Relaxed structures from a DFT study of a neutral C atom on N's site in H-covered GaN(000-1)

They can include metastable forms and reference structures, such as a clean host or a free molecule. Learned potentials proposed many of the starting structures, and made any amorphous part.

A slab (CGa60H27N62, net moment 1 μB), relaxed in r2SCAN+rVV10 with the first 45 atoms held:
150
Lattice="11.0051 0 0 -5.5026 9.5307 0 0 0 27.5" pbc="T T F"
H 3.243 0.852 6
H 8.646 2.382 6
H -0.883 3.12 6
H -2.26 4.028 6
H 3.143 5.559 6
H 4.619 6.297 6
H 3.243 7.205 6
H -2.359 8.736 6
H -0.883 9.474 6
N 3.668 0 6.337
N -1.834 3.177 6.337
N 3.668 6.354 6.337
H 9.171 0 6.707
H 0.917 1.588 6.707
H 6.42 1.588 6.707
H 3.668 3.177 6.707
H 0.917 4.765 6.707
H 6.42 4.765 6.707
H -1.834 6.354 6.707
H -4.585 7.942 6.707
H 0.917 7.942 6.707
Ga 3.668 0 8.277
Ga 9.171 0 8.277
Ga 0.917 1.588 8.277
Ga 6.42 1.588 8.277
Ga -1.834 3.177 8.277
Ga 3.668 3.177 8.277
Ga 0.917 4.765 8.277
Ga 6.42 4.765 8.277
Ga -1.834 6.354 8.277
Ga 3.668 6.354 8.277
Ga -4.585 7.942 8.277
Ga 0.917 7.942 8.277
N 1.834 0 8.915
N 7.337 0 8.915
N -0.917 1.588 8.915
N 4.586 1.588 8.915
N 1.834 3.177 8.915
N 7.337 3.177 8.915
N -0.917 4.765 8.915
N 4.585 4.765 8.915
N -3.668 6.354 8.915
N 1.834 6.354 8.915
N -0.917 7.942 8.915
N 4.585 7.942 8.915
Ga 7.336 0.001 10.85
Ga 1.837 0.001 10.863
Ga -0.917 1.592 10.863
Ga 4.584 1.586 10.863
Ga 1.834 3.176 10.851
Ga 7.34 3.177 10.862
Ga -0.917 4.762 10.863
Ga 4.584 4.767 10.863
Ga -3.669 6.354 10.85
Ga 1.836 6.353 10.862
Ga -0.919 7.946 10.862
Ga 4.584 7.94 10.862
N 3.668 0 11.512
N 9.172 0.001 11.502
N 0.917 1.588 11.509
N 6.419 1.59 11.505
N -1.834 3.177 11.512
N 3.669 3.177 11.506
N 0.917 4.766 11.508
N 6.419 4.764 11.503
N -1.832 6.354 11.502
N 3.668 6.353 11.51
N -4.586 7.944 11.504
N 0.917 7.941 11.503
Ga 9.173 0.004 13.442
Ga 6.417 1.593 13.448
Ga 6.421 4.763 13.446
Ga -1.833 6.352 13.443
Ga -4.581 7.947 13.447
Ga 0.918 7.941 13.443
Ga 3.664 0.005 13.456
Ga 0.919 1.588 13.456
Ga 3.665 3.175 13.45
Ga 9.17 3.175 13.455
Ga 0.919 4.762 13.452
Ga 3.667 6.352 13.45
N 1.834 0 14.107
N 7.337 -0.001 14.087
N 4.585 1.59 14.098
N 10.088 1.586 14.098
N 1.835 3.177 14.105
N 7.337 3.177 14.099
N -0.917 4.767 14.095
N 4.586 4.764 14.092
N -3.667 6.354 14.085
N 1.833 6.355 14.101
N -0.917 7.942 14.09
N 4.584 7.943 14.085
Ga 7.335 0.014 16.021
Ga -0.898 1.599 16.045
Ga 4.587 1.588 16.045
Ga 7.342 3.177 16.049
Ga 4.594 4.75 16.033
Ga -0.917 4.758 16.036
Ga 1.827 6.345 16.043
Ga 7.323 6.353 16.024
Ga 4.593 7.943 16.019
Ga -0.931 7.956 16.024
Ga 1.827 0.01 16.064
Ga 1.832 3.162 16.059
N 3.675 0.002 16.691
N 0.911 1.589 16.713
N 6.421 1.582 16.685
N -1.825 3.178 16.689
N 3.677 3.178 16.703
N 0.911 4.763 16.69
N 6.42 4.772 16.682
N -1.837 6.359 16.678
N 3.676 6.352 16.669
N 6.41 7.931 16.677
N 0.91 7.953 16.678
N 3.666 9.527 16.681
Ga 9.172 0.004 18.596
Ga 6.456 1.674 18.641
Ga 9.1 3.172 18.648
Ga 6.474 4.698 18.639
Ga 3.684 6.34 18.595
Ga -1.85 6.365 18.593
Ga -4.547 8.006 18.629
Ga 0.889 7.983 18.607
Ga 3.57 0.028 18.651
Ga 0.975 1.562 18.726
Ga 3.618 3.174 18.658
Ga 0.926 4.708 18.658
N 1.821 6.383 19.02
N 7.334 0.011 19.231
N 4.614 1.575 19.223
N 10.059 1.574 19.232
N -0.95 4.791 19.223
N 4.621 4.782 19.223
N 7.328 6.358 19.218
N 4.58 7.938 19.222
N -0.932 7.955 19.232
N 7.344 3.181 19.287
N -3.681 9.502 19.285
C 1.833 3.18 19.395
H 7.346 0.031 20.25
H 4.589 1.595 20.242
H -0.959 4.776 20.242
H 4.607 4.768 20.242
H -3.658 6.363 20.237
H 4.596 7.954 20.24
H 10.043 1.572 20.252
H -0.954 7.95 20.25
H 1.853 3.178 20.491

A slab (CGa60H27N62, net moment 1 μB), relaxed in r2SCAN+rVV10 with the first 45 atoms held:
150
Lattice="11.0051 0 0 -5.5026 9.5307 0 0 0 27.5" pbc="T T F"
H 3.243 0.852 6
H 8.646 2.382 6
H -0.883 3.12 6
H -2.26 4.028 6
H 3.143 5.559 6
H 4.619 6.297 6
H 3.243 7.205 6
H -2.359 8.736 6
H -0.883 9.474 6
N 3.668 0 6.337
N -1.834 3.177 6.337
N 3.668 6.354 6.337
H 9.171 0 6.707
H 0.917 1.588 6.707
H 6.42 1.588 6.707
H 3.668 3.177 6.707
H 0.917 4.765 6.707
H 6.42 4.765 6.707
H -1.834 6.354 6.707
H -4.585 7.942 6.707
H 0.917 7.942 6.707
Ga 3.668 0 8.277
Ga 9.171 0 8.277
Ga 0.917 1.588 8.277
Ga 6.42 1.588 8.277
Ga -1.834 3.177 8.277
Ga 3.668 3.177 8.277
Ga 0.917 4.765 8.277
Ga 6.42 4.765 8.277
Ga -1.834 6.354 8.277
Ga 3.668 6.354 8.277
Ga -4.585 7.942 8.277
Ga 0.917 7.942 8.277
N 1.834 0 8.915
N 7.337 0 8.915
N -0.917 1.588 8.915
N 4.586 1.588 8.915
N 1.834 3.177 8.915
N 7.337 3.177 8.915
N -0.917 4.765 8.915
N 4.585 4.765 8.915
N -3.668 6.354 8.915
N 1.834 6.354 8.915
N -0.917 7.942 8.915
N 4.585 7.942 8.915
Ga 1.837 0 10.863
Ga 7.337 0 10.85
Ga -0.917 1.591 10.863
Ga 4.584 1.585 10.863
Ga 1.834 3.176 10.851
Ga 7.339 3.177 10.862
Ga -0.918 4.763 10.862
Ga 4.584 4.768 10.862
Ga -3.669 6.355 10.851
Ga 1.837 6.354 10.862
Ga -0.919 7.945 10.863
Ga 4.585 7.94 10.863
N 3.667 0 11.514
N 9.173 0 11.504
N 0.917 1.586 11.509
N 6.419 1.589 11.504
N -1.834 3.177 11.51
N 3.669 3.176 11.504
N 0.917 4.766 11.504
N 6.419 4.765 11.504
N -1.833 6.354 11.504
N 3.669 6.354 11.51
N -4.585 7.944 11.509
N 0.916 7.941 11.504
Ga 9.172 0 13.445
Ga 6.42 1.59 13.446
Ga 3.668 3.176 13.445
Ga 0.918 4.767 13.446
Ga 6.42 4.764 13.446
Ga -1.835 6.355 13.445
Ga 0.918 7.941 13.446
Ga 3.664 0 13.458
Ga 0.919 1.585 13.453
Ga 9.17 3.177 13.452
Ga 3.667 6.354 13.452
Ga -4.583 7.946 13.453
N 1.834 0 14.118
N 7.339 0 14.089
N -0.917 1.588 14.095
N 4.585 1.589 14.095
N 1.835 3.177 14.094
N 7.336 3.177 14.095
N -0.918 4.768 14.091
N 4.585 4.763 14.091
N -3.668 6.354 14.094
N 1.834 6.354 14.095
N -0.917 7.942 14.095
N 4.586 7.943 14.095
Ga 7.331 0 16.029
Ga -0.914 1.599 16.035
Ga 4.593 1.581 16.035
Ga 1.824 3.18 16.034
Ga 7.336 3.177 16.042
Ga -0.914 4.76 16.03
Ga 4.589 4.77 16.03
Ga 1.834 6.354 16.042
Ga 7.327 6.351 16.034
Ga -0.909 7.95 16.035
Ga 4.588 7.932 16.035
Ga 1.834 0 16.074
N 3.684 0 16.7
N 9.174 0 16.685
N 0.909 1.603 16.701
N 6.421 1.582 16.683
N -1.829 3.181 16.683
N 3.667 3.174 16.685
N 0.911 4.763 16.683
N 6.414 4.767 16.683
N 3.673 6.349 16.683
N -1.836 6.356 16.685
N 0.919 7.949 16.683
N 6.412 7.928 16.701
Ga 9.179 0 18.601
Ga 6.48 1.656 18.638
Ga 3.664 3.17 18.601
Ga 9.083 3.195 18.637
Ga 6.448 4.68 18.637
Ga 0.946 4.851 18.637
Ga 3.58 6.336 18.637
Ga -1.838 6.361 18.601
Ga 0.977 7.875 18.637
Ga 3.662 0 18.662
Ga 0.921 1.583 18.662
Ga -4.582 7.948 18.662
C 1.834 0 19.233
N 7.342 0 19.222
N 4.625 1.605 19.229
N 10.054 1.615 19.229
N 1.829 3.22 19.23
N -0.92 4.77 19.222
N 4.583 4.761 19.222
N 7.331 6.311 19.23
N -0.877 7.926 19.229
N 4.551 7.916 19.229
N 7.337 3.177 19.291
N 1.834 6.354 19.291
H 7.358 0 20.242
H 4.625 1.63 20.248
H 10.032 1.602 20.248
H 1.851 3.232 20.249
H 4.575 4.747 20.241
H -0.928 4.783 20.241
H 7.353 6.298 20.249
H -0.877 7.901 20.248
H 4.529 7.929 20.248

A slab (CGa60H27N62, net moment 1 μB), relaxed in r2SCAN+rVV10 with the first 45 atoms held:
150
Lattice="11.0051 0 0 -5.5026 9.5307 0 0 0 27.5" pbc="T T F"
H 3.243 0.852 6
H 8.646 2.382 6
H -0.883 3.12 6
H -2.26 4.028 6
H 3.143 5.559 6
H 4.619 6.297 6
H 3.243 7.205 6
H -2.359 8.736 6
H -0.883 9.474 6
N 3.668 0 6.337
N -1.834 3.177 6.337
N 3.668 6.354 6.337
H 9.171 0 6.707
H 0.917 1.588 6.707
H 6.42 1.588 6.707
H 3.668 3.177 6.707
H 0.917 4.765 6.707
H 6.42 4.765 6.707
H -1.834 6.354 6.707
H -4.585 7.942 6.707
H 0.917 7.942 6.707
Ga 3.668 0 8.277
Ga 9.171 0 8.277
Ga 0.917 1.588 8.277
Ga 6.42 1.588 8.277
Ga -1.834 3.177 8.277
Ga 3.668 3.177 8.277
Ga 0.917 4.765 8.277
Ga 6.42 4.765 8.277
Ga -1.834 6.354 8.277
Ga 3.668 6.354 8.277
Ga -4.585 7.942 8.277
Ga 0.917 7.942 8.277
N 1.834 0 8.915
N 7.337 0 8.915
N -0.917 1.588 8.915
N 4.586 1.588 8.915
N 1.834 3.177 8.915
N 7.337 3.177 8.915
N -0.917 4.765 8.915
N 4.585 4.765 8.915
N -3.668 6.354 8.915
N 1.834 6.354 8.915
N -0.917 7.942 8.915
N 4.585 7.942 8.915
Ga 7.337 0.001 10.85
Ga -3.669 6.353 10.848
Ga 1.836 0.002 10.865
Ga -0.917 1.592 10.865
Ga 4.584 1.588 10.861
Ga 1.833 3.176 10.853
Ga 7.341 3.177 10.862
Ga -0.917 4.761 10.863
Ga 4.583 4.768 10.862
Ga 1.837 6.353 10.862
Ga -0.918 7.944 10.86
Ga 4.583 7.94 10.861
N 3.671 0.001 11.505
N 9.172 0.001 11.505
N 0.916 1.589 11.513
N 6.419 1.59 11.505
N -1.835 3.177 11.516
N 3.669 3.178 11.506
N 0.917 4.767 11.51
N 6.418 4.763 11.502
N -1.832 6.353 11.501
N 3.668 6.354 11.511
N 0.918 7.941 11.503
N 6.417 7.941 11.499
Ga 3.669 -0.001 13.445
Ga 9.169 0.004 13.448
Ga 6.419 1.593 13.447
Ga 3.666 3.181 13.448
Ga 6.419 4.762 13.443
Ga -1.832 6.35 13.441
Ga -4.585 7.941 13.44
Ga 0.92 7.941 13.443
Ga 0.917 1.588 13.464
Ga 9.169 3.175 13.461
Ga 0.919 4.766 13.456
Ga 3.665 6.356 13.452
N 7.333 0.002 14.094
N 4.583 1.593 14.094
N 10.081 1.587 14.107
N 1.839 3.183 14.106
N 7.333 3.178 14.103
N -0.917 4.765 14.101
N 4.586 4.769 14.096
N -3.666 6.35 14.082
N 1.834 6.358 14.103
N -0.915 7.938 14.084
N 4.583 7.947 14.094
N -3.662 9.518 14.076
Ga 1.827 0.011 16.024
Ga 7.308 0.005 16.034
Ga 4.586 1.595 16.031
Ga -0.907 4.748 16.042
Ga 4.596 4.793 16.035
Ga 7.332 6.347 16.017
Ga -0.909 7.943 16.018
Ga 4.58 7.946 16.031
Ga 10.079 1.578 16.068
Ga 1.847 3.18 16.067
Ga 7.327 3.183 16.05
Ga 1.833 6.365 16.05
C 0.918 1.587 16.74
N 6.408 1.591 16.695
N 3.699 3.205 16.702
N 9.155 3.185 16.702
N 0.918 4.783 16.703
N 6.417 4.782 16.691
N -1.835 6.355 16.68
N 3.672 6.366 16.695
N 6.417 7.919 16.664
N 0.905 7.953 16.691
N -1.812 9.522 16.664
N 3.629 9.518 16.702
Ga 3.615 0.03 18.587
Ga 9.151 0.028 18.613
Ga 6.445 1.681 18.645
Ga 3.654 3.209 18.613
Ga 6.441 4.724 18.64
Ga -1.845 6.373 18.59
Ga 3.576 6.379 18.645
Ga 0.942 7.903 18.64
Ga -4.584 8.004 18.587
Ga 0.887 1.642 18.708
Ga 9.068 3.203 18.651
Ga 0.946 4.867 18.652
N 1.806 0.048 19.168
N 7.312 0.026 19.238
N 4.567 1.607 19.229
N -0.931 4.789 19.232
N 4.576 4.8 19.238
N -3.684 6.39 19.223
N -0.941 7.974 19.223
N 4.579 7.968 19.229
N 10.035 1.621 19.307
N 1.833 3.24 19.308
N 7.312 3.207 19.302
N 1.821 6.391 19.302
H 4.558 1.603 20.248
H -3.67 6.387 20.243
H -0.945 7.96 20.243
H 4.587 7.973 20.248
H 7.324 0.021 20.258
H 9.949 1.616 20.323
H 1.88 3.311 20.323
H -0.941 4.807 20.252
H 4.573 4.787 20.258

A slab (CGa60H27N62, net moment 1 μB), relaxed in r2SCAN+rVV10 with the first 45 atoms held:
150
Lattice="11.0051 0 0 -5.5026 9.5307 0 0 0 27.5" pbc="T T F"
H 3.243 0.852 6
H 8.646 2.382 6
H -0.883 3.12 6
H -2.26 4.028 6
H 3.143 5.559 6
H 4.619 6.297 6
H 3.243 7.205 6
H -2.359 8.736 6
H -0.883 9.474 6
N 3.668 0 6.337
N -1.834 3.177 6.337
N 3.668 6.354 6.337
H 9.171 0 6.707
H 0.917 1.588 6.707
H 6.42 1.588 6.707
H 3.668 3.177 6.707
H 0.917 4.765 6.707
H 6.42 4.765 6.707
H -1.834 6.354 6.707
H -4.585 7.942 6.707
H 0.917 7.942 6.707
Ga 3.668 0 8.277
Ga 9.171 0 8.277
Ga 0.917 1.588 8.277
Ga 6.42 1.588 8.277
Ga -1.834 3.177 8.277
Ga 3.668 3.177 8.277
Ga 0.917 4.765 8.277
Ga 6.42 4.765 8.277
Ga -1.834 6.354 8.277
Ga 3.668 6.354 8.277
Ga -4.585 7.942 8.277
Ga 0.917 7.942 8.277
N 1.834 0 8.915
N 7.337 0 8.915
N -0.917 1.588 8.915
N 4.586 1.588 8.915
N 1.834 3.177 8.915
N 7.337 3.177 8.915
N -0.917 4.765 8.915
N 4.585 4.765 8.915
N -3.668 6.354 8.915
N 1.834 6.354 8.915
N -0.917 7.942 8.915
N 4.585 7.942 8.915
Ga 7.337 0.001 10.851
Ga -0.918 1.592 10.862
Ga 4.585 1.585 10.865
Ga 1.836 3.177 10.852
Ga 7.339 3.177 10.862
Ga -0.92 4.762 10.862
Ga 4.583 4.767 10.864
Ga 1.836 6.356 10.86
Ga 7.336 6.354 10.851
Ga -0.918 7.944 10.862
Ga 4.585 7.941 10.862
Ga -3.665 9.53 10.861
N 9.173 0.001 11.504
N 0.917 1.586 11.504
N 6.421 1.589 11.505
N -1.835 3.177 11.513
N 3.671 3.176 11.508
N 0.916 4.769 11.502
N 6.42 4.764 11.506
N -1.834 6.353 11.504
N 3.667 6.357 11.507
N -4.586 7.943 11.507
N 0.917 7.942 11.507
N -1.836 9.528 11.508
Ga 9.171 0.002 13.445
Ga 0.92 1.582 13.445
Ga 0.917 4.776 13.442
Ga -1.836 6.353 13.445
Ga 3.664 6.36 13.448
Ga 6.42 1.587 13.45
Ga 3.677 3.172 13.455
Ga 9.165 3.177 13.456
Ga 6.419 4.763 13.45
Ga -4.584 7.946 13.451
Ga 0.918 7.941 13.451
Ga -1.834 9.526 13.452
N 1.836 0.001 14.107
N -0.915 1.59 14.096
N 4.59 1.574 14.087
N 1.827 3.181 14.079
N 7.333 3.176 14.109
N -0.918 4.766 14.094
N 4.584 4.777 14.085
N -3.669 6.353 14.096
N 1.834 6.355 14.106
N -0.917 7.935 14.094
N 4.586 7.947 14.093
N 1.838 9.529 14.095
Ga -0.914 1.608 16.034
Ga 4.573 1.564 16.045
Ga 1.812 3.203 16.01
Ga -0.924 4.757 16.033
Ga 4.551 4.804 16.031
Ga 7.316 6.357 16.035
Ga -0.912 7.938 16.036
Ga 4.593 7.952 16.034
Ga 1.825 9.528 16.036
Ga 1.846 0.004 16.061
Ga 7.316 3.173 16.062
Ga 1.835 6.36 16.06
N 9.178 0.014 16.688
N 0.926 1.608 16.698
N 6.421 1.568 16.701
N -1.835 3.179 16.688
N 0.902 4.767 16.697
N 6.395 4.773 16.7
N -1.845 6.343 16.688
N 3.673 6.393 16.699
N 0.912 7.948 16.691
N 6.415 7.942 16.69
N -1.823 9.495 16.701
C 3.694 3.163 16.751
Ga 9.173 0.003 18.605
Ga 9.092 3.178 18.645
Ga -1.835 6.352 18.605
Ga 0.956 7.875 18.647
Ga -4.547 8.012 18.647
Ga 3.603 0.005 18.661
Ga 0.966 1.537 18.664
Ga 6.445 1.649 18.662
Ga 3.678 3.175 18.694
Ga 6.441 4.702 18.665
Ga 0.961 4.823 18.66
Ga 3.599 6.351 18.661
N -0.914 1.595 19.226
N -0.917 4.762 19.228
N -3.671 6.357 19.228
N -0.914 7.937 19.232
N 4.59 7.946 19.232
N 1.837 9.527 19.231
N 1.837 0.002 19.282
N 4.599 1.564 19.309
N 1.818 3.18 19.296
N 7.334 3.177 19.279
N 4.595 4.789 19.305
N 1.835 6.353 19.284
H 10.078 1.582 20.246
H -0.931 4.776 20.248
H -3.652 6.363 20.248
H 4.622 1.52 20.327
H 1.785 3.184 20.315
H 4.611 4.828 20.323
H -0.917 7.914 20.252
H 4.585 7.969 20.252
H 1.858 9.519 20.25

A slab (CGa60H27N62, net moment 1 μB), relaxed in r2SCAN+rVV10 with the first 45 atoms held:
150
Lattice="11.0051 0 0 -5.5026 9.5307 0 0 0 27.5" pbc="T T F"
H 3.243 0.852 6
H 8.646 2.382 6
H -0.883 3.12 6
H -2.26 4.028 6
H 3.143 5.559 6
H 4.619 6.297 6
H 3.243 7.205 6
H -2.359 8.736 6
H -0.883 9.474 6
N 3.668 0 6.337
N -1.834 3.177 6.337
N 3.668 6.354 6.337
H 9.171 0 6.707
H 0.917 1.588 6.707
H 6.42 1.588 6.707
H 3.668 3.177 6.707
H 0.917 4.765 6.707
H 6.42 4.765 6.707
H -1.834 6.354 6.707
H -4.585 7.942 6.707
H 0.917 7.942 6.707
Ga 3.668 0 8.277
Ga 9.171 0 8.277
Ga 0.917 1.588 8.277
Ga 6.42 1.588 8.277
Ga -1.834 3.177 8.277
Ga 3.668 3.177 8.277
Ga 0.917 4.765 8.277
Ga 6.42 4.765 8.277
Ga -1.834 6.354 8.277
Ga 3.668 6.354 8.277
Ga -4.585 7.942 8.277
Ga 0.917 7.942 8.277
N 1.834 0 8.915
N 7.337 0 8.915
N -0.917 1.588 8.915
N 4.586 1.588 8.915
N 1.834 3.177 8.915
N 7.337 3.177 8.915
N -0.917 4.765 8.915
N 4.585 4.765 8.915
N -3.668 6.354 8.915
N 1.834 6.354 8.915
N -0.917 7.942 8.915
N 4.585 7.942 8.915
Ga 7.337 0 10.851
Ga 4.59 1.586 10.861
Ga 10.078 1.592 10.857
Ga 1.84 3.18 10.857
Ga 7.339 3.178 10.864
Ga -0.925 4.765 10.86
Ga 4.587 4.768 10.864
Ga -3.669 6.355 10.851
Ga 1.838 6.355 10.864
Ga -0.918 7.947 10.864
Ga 4.583 7.938 10.864
Ga -3.662 9.527 10.858
N 3.669 0.002 11.516
N 0.908 1.579 11.479
N 6.425 1.589 11.509
N -1.835 3.179 11.516
N 3.684 3.174 11.494
N 0.907 4.773 11.499
N 6.422 4.767 11.51
N -1.835 6.358 11.506
N 3.667 6.352 11.517
N -4.587 7.945 11.508
N 0.916 7.942 11.511
N 3.669 9.53 11.505
Ga 0.898 1.592 13.409
Ga 0.866 4.765 13.448
Ga -1.848 6.371 13.45
Ga 3.667 9.525 13.447
Ga 3.67 0.013 13.461
Ga 6.437 1.588 13.454
Ga 3.685 3.151 13.451
Ga 9.165 3.184 13.462
Ga 6.425 4.767 13.455
Ga 3.661 6.339 13.463
Ga 0.912 7.942 13.454
Ga 6.411 7.95 13.451
N 1.831 0.016 14.106
N 4.622 1.577 14.107
N 10.08 1.587 14.096
C 1.857 3.188 14.129
N 7.338 3.181 14.111
N -0.953 4.789 14.108
N 4.599 4.765 14.106
N 1.825 6.347 14.114
N -3.675 6.369 14.1
N -0.921 7.949 14.102
N 4.58 7.94 14.099
N 1.842 9.524 14.101
Ga 7.333 0.012 16.043
Ga -0.897 1.612 16.041
Ga -3.675 6.369 16.042
Ga 4.592 7.942 16.042
Ga -0.909 7.965 16.045
Ga 1.836 0.028 16.06
Ga 4.596 1.601 16.051
Ga 1.843 3.218 16.074
Ga 7.343 3.189 16.063
Ga -0.904 4.772 16.052
Ga 4.594 4.777 16.051
Ga 1.832 6.358 16.071
N 3.679 0.017 16.697
N 9.18 0.014 16.69
N 0.92 1.612 16.722
N 6.426 1.593 16.702
N -1.819 3.189 16.698
N 3.693 3.191 16.744
N 0.906 4.788 16.749
N 6.425 4.787 16.7
N -1.832 6.37 16.697
N 3.678 6.364 16.701
N -4.584 7.956 16.691
N 0.918 7.963 16.699
Ga 9.179 0.018 18.606
Ga -1.829 6.37 18.612
Ga -4.543 8.024 18.646
Ga 3.603 0.017 18.653
Ga 0.961 1.548 18.674
Ga 6.465 1.67 18.657
Ga 3.684 3.194 18.65
Ga 9.101 3.194 18.654
Ga 6.464 4.717 18.655
Ga 0.958 4.855 18.693
Ga 3.598 6.369 18.659
Ga 0.964 7.893 18.656
N 7.344 0.017 19.235
N -0.913 1.608 19.244
N -3.666 6.374 19.235
N -0.909 7.96 19.236
N 4.595 7.959 19.232
N 1.842 0.015 19.288
N 4.599 1.594 19.257
N 1.84 3.196 19.269
N 7.343 3.194 19.294
N -0.919 4.781 19.256
N 4.599 4.793 19.258
N 1.846 6.38 19.317
H 7.367 0.013 20.255
H 4.6 1.589 20.277
H 10.068 1.591 20.263
H 1.855 3.189 20.289
H -0.956 4.795 20.275
H 4.601 4.795 20.278
H -3.65 6.377 20.255
H -0.918 7.944 20.255
H 4.587 7.977 20.252

A slab (CGa60H27N62, net moment 1 μB), relaxed in r2SCAN+rVV10 with the first 45 atoms held:
150
Lattice="11.0051 0 0 -5.5026 9.5307 0 0 0 27.5" pbc="T T F"
H 3.243 0.852 6
H 8.646 2.382 6
H -0.883 3.12 6
H -2.26 4.028 6
H 3.143 5.559 6
H 4.619 6.297 6
H 3.243 7.205 6
H -2.359 8.736 6
H -0.883 9.474 6
N 3.668 0 6.337
N -1.834 3.177 6.337
N 3.668 6.354 6.337
H 9.171 0 6.707
H 0.917 1.588 6.707
H 6.42 1.588 6.707
H 3.668 3.177 6.707
H 0.917 4.765 6.707
H 6.42 4.765 6.707
H -1.834 6.354 6.707
H -4.585 7.942 6.707
H 0.917 7.942 6.707
Ga 3.668 0 8.277
Ga 9.171 0 8.277
Ga 0.917 1.588 8.277
Ga 6.42 1.588 8.277
Ga -1.834 3.177 8.277
Ga 3.668 3.177 8.277
Ga 0.917 4.765 8.277
Ga 6.42 4.765 8.277
Ga -1.834 6.354 8.277
Ga 3.668 6.354 8.277
Ga -4.585 7.942 8.277
Ga 0.917 7.942 8.277
N 1.834 0 8.915
N 7.337 0 8.915
N -0.917 1.588 8.915
N 4.586 1.588 8.915
N 1.834 3.177 8.915
N 7.337 3.177 8.915
N -0.917 4.765 8.915
N 4.585 4.765 8.915
N -3.668 6.354 8.915
N 1.834 6.354 8.915
N -0.917 7.942 8.915
N 4.585 7.942 8.915
Ga -3.667 6.353 10.849
Ga 7.335 0.001 10.853
Ga 4.59 1.586 10.862
Ga 10.078 1.59 10.859
Ga 1.838 3.179 10.851
Ga 7.339 3.179 10.864
Ga -0.92 4.765 10.865
Ga 4.583 4.767 10.865
Ga 1.836 6.353 10.863
Ga -0.913 7.946 10.862
Ga 4.575 7.94 10.857
Ga -3.655 9.529 10.868
N 3.686 0.001 11.497
N 9.17 0.001 11.509
N 0.908 1.591 11.495
N 6.424 1.593 11.509
N -1.835 3.18 11.515
N 3.669 3.176 11.51
N 0.916 4.764 11.511
N 6.418 4.767 11.51
N -1.833 6.357 11.509
N 3.666 6.352 11.513
N 0.922 7.939 11.509
N 6.408 7.937 11.484
Ga 0.868 1.588 13.432
Ga 6.377 7.96 13.42
Ga 3.68 0.001 13.455
Ga 9.162 0.002 13.455
Ga 6.428 1.598 13.455
Ga 3.667 3.164 13.455
Ga 9.156 3.194 13.458
Ga 0.907 4.766 13.454
Ga 6.41 4.774 13.453
Ga 3.655 6.345 13.457
Ga -1.836 6.373 13.454
Ga 0.926 7.939 13.455
N 7.336 0.004 14.101
N 4.61 1.6 14.105
N 10.06 1.601 14.107
N 1.826 3.159 14.104
N 7.333 3.196 14.111
N -0.925 4.775 14.101
N 4.577 4.762 14.101
N 1.831 6.342 14.111
N -3.677 6.379 14.099
N -0.892 7.937 14.105
N 4.558 7.935 14.102
C -3.64 9.527 14.144
Ga 7.328 0.007 16.045
Ga 4.59 1.577 16.05
Ga -0.915 4.768 16.046
Ga 4.588 4.778 16.045
Ga 7.321 6.377 16.049
Ga 4.598 7.942 16.047
Ga 1.841 0.021 16.095
Ga -0.907 1.605 16.054
Ga 1.818 3.172 16.055
Ga 7.336 3.187 16.064
Ga 1.834 6.36 16.064
Ga -0.914 7.969 16.05
N 3.693 0.009 16.749
N 9.173 0.007 16.696
N 0.903 1.615 16.748
N 6.42 1.592 16.7
N -1.828 3.187 16.699
N 3.667 3.181 16.696
N 0.913 4.765 16.697
N 6.416 4.784 16.695
N -1.836 6.366 16.694
N 3.676 6.361 16.697
N 6.41 7.941 16.735
N 0.917 7.955 16.699
Ga 9.171 0.008 18.613
Ga 3.669 3.184 18.613
Ga -1.834 6.364 18.611
Ga 3.6 0.009 18.693
Ga 0.953 1.535 18.695
Ga 6.458 1.663 18.656
Ga 9.096 3.185 18.656
Ga 6.458 4.712 18.652
Ga 0.956 4.838 18.655
Ga 3.594 6.363 18.654
Ga 0.955 7.885 18.655
Ga -4.548 8.017 18.685
N 7.333 0.009 19.237
N -0.915 4.772 19.234
N 4.588 4.777 19.234
N -3.667 6.359 19.248
N 1.836 0.009 19.325
N 4.592 1.603 19.257
N 10.08 1.599 19.255
N 1.837 3.192 19.255
N 7.336 3.188 19.291
N 1.835 6.361 19.291
N -0.911 7.945 19.256
N 4.581 7.949 19.25
H 7.352 0.008 20.256
H 4.595 1.641 20.276
H 10.046 1.582 20.274
H 1.868 3.213 20.274
H -0.924 4.789 20.254
H 4.58 4.761 20.253
H -3.639 6.344 20.267
H -0.908 7.906 20.275
H 4.553 7.965 20.269
